Relaxed structures: InAs/In0.625Al0.375As0.875Sb0.125 on In0.75Al0.25As(001)

Each layer is strained to the substrate's lattice, and an alloy is one quasirandom cell.

Bulk In0.625Al0.375As0.875Sb0.125, strained in its (001) plane (6 Al, 14 As, 10 In and 2 Sb atoms), relaxed in r2SCAN+rVV10:
32
Lattice="8.4584 0 0 0 8.4584 0 0 0 11.9619" pbc="T T T"
In 0.04 4.27 0.806
In 4.193 4.272 0.811
In 0.039 8.427 0.856
In 4.196 8.425 0.853
As 6.335 4.341 2.332
As 6.334 8.345 2.338
As 2.128 4.23 2.449
As 2.131 8.455 2.451
Al 2.146 2.097 3.767
In 6.303 2.103 3.758
Al 2.142 6.357 3.764
Al 6.311 6.355 3.759
As 8.457 6.383 5.004
As 0.104 2.07 5.11
As 4.223 6.377 5.176
As 4.113 2.074 5.28
In 0.046 4.258 6.514
Al 4.187 4.252 6.499
In 0.031 8.419 6.679
Al 4.198 8.424 6.68
Sb 6.26 4.217 8.084
As 6.246 8.457 8.079
Sb 2.206 4.333 8.21
As 2.214 8.354 8.19
In 2.139 2.024 9.744
In 6.32 6.426 9.737
In 6.32 2.02 9.751
Al 2.139 6.457 9.755
As 0.105 6.385 11.16
As 4.122 6.38 11.198
As 0.001 2.088 11.278
As 4.228 2.093 11.318

A superlattice of the two layers (9 Al, 46 As, 39 In and 2 Sb atoms), relaxed in r2SCAN:
96
Lattice="8.4584 0 0 0 8.4584 0 0 0 36.5589" pbc="T T T"
In 0.016 4.252 0.736
In 4.213 4.254 0.724
In 0.015 8.439 0.717
In 4.214 8.438 0.705
As 6.34 0 2.252
As 2.118 4.249 2.302
As 6.34 4.232 2.265
As 2.118 8.441 2.287
In 2.115 2.112 3.827
In 6.342 2.113 3.819
In 6.342 6.348 3.823
In 2.115 6.349 3.863
As 4.231 2.114 5.384
As 8.455 2.114 5.382
As 4.24 6.346 5.397
As 8.447 6.346 5.396
In 4.232 0.004 6.948
In 8.455 0.004 6.949
In 4.232 4.227 6.945
In 8.455 4.226 6.946
As 2.115 0 8.502
As 6.343 0.001 8.506
As 2.115 4.229 8.501
As 6.343 4.228 8.506
In 2.116 2.114 10.059
In 6.342 2.114 10.06
In 2.116 6.344 10.061
In 6.342 6.344 10.062
As 4.23 2.112 11.618
As 8.457 2.112 11.61
As -0.001 6.345 11.617
As 4.229 6.345 11.625
In 4.233 0.003 13.184
In 8.455 0.003 13.173
In 4.232 4.224 13.176
In 8.455 4.224 13.165
As 2.109 0.011 14.731
As 6.35 0.002 14.745
As 2.108 4.214 14.718
As 6.35 4.223 14.732
In 2.104 2.119 16.302
In 6.355 2.119 16.305
In 2.103 6.336 16.254
In 6.355 6.335 16.293
As 4.228 2.125 17.846
As 0.019 6.33 17.845
As 4.21 6.329 17.804
As 0.002 2.122 17.885
In 0.023 4.244 19.447
In 4.208 4.245 19.396
In 0.023 8.439 19.409
In 4.209 8.438 19.351
As 6.318 8.359 20.899
As 2.142 4.223 21.038
As 6.32 4.319 20.957
As 2.146 8.456 20.977
Al 2.153 2.081 22.34
Al 2.148 6.367 22.328
Al 6.304 6.366 22.332
In 6.298 2.085 22.37
As 0.001 6.39 23.575
As 0.116 2.062 23.696
As 4.22 6.384 23.757
As 4.103 2.066 23.876
In 0.054 4.261 25.093
Al 4.185 4.254 25.082
In 0.035 8.415 25.27
Al 4.195 8.421 25.273
Sb 6.259 4.217 26.668
As 6.244 8.457 26.669
Sb 2.212 4.337 26.802
As 2.218 8.351 26.784
In 2.146 2.022 28.339
In 6.311 2.02 28.347
In 6.312 6.428 28.329
Al 2.148 6.461 28.353
As 0.106 6.395 29.739
As 4.121 6.392 29.815
As 0.002 2.08 29.862
As 4.225 2.083 29.937
In 0.044 4.275 31.328
In 4.187 4.276 31.383
In 0.041 8.424 31.415
In 4.19 8.425 31.467
As 6.359 4.356 32.865
As 6.359 8.343 32.931
As 2.099 4.236 32.998
As 2.1 -0.001 33.059
In 6.35 2.136 34.306
Al 6.353 6.333 34.337
Al 2.105 2.13 34.352
Al 2.105 6.334 34.354
As 4.135 2.126 35.744
As 4.232 6.335 35.663
As 8.454 6.335 35.683
As 0.091 2.126 35.762
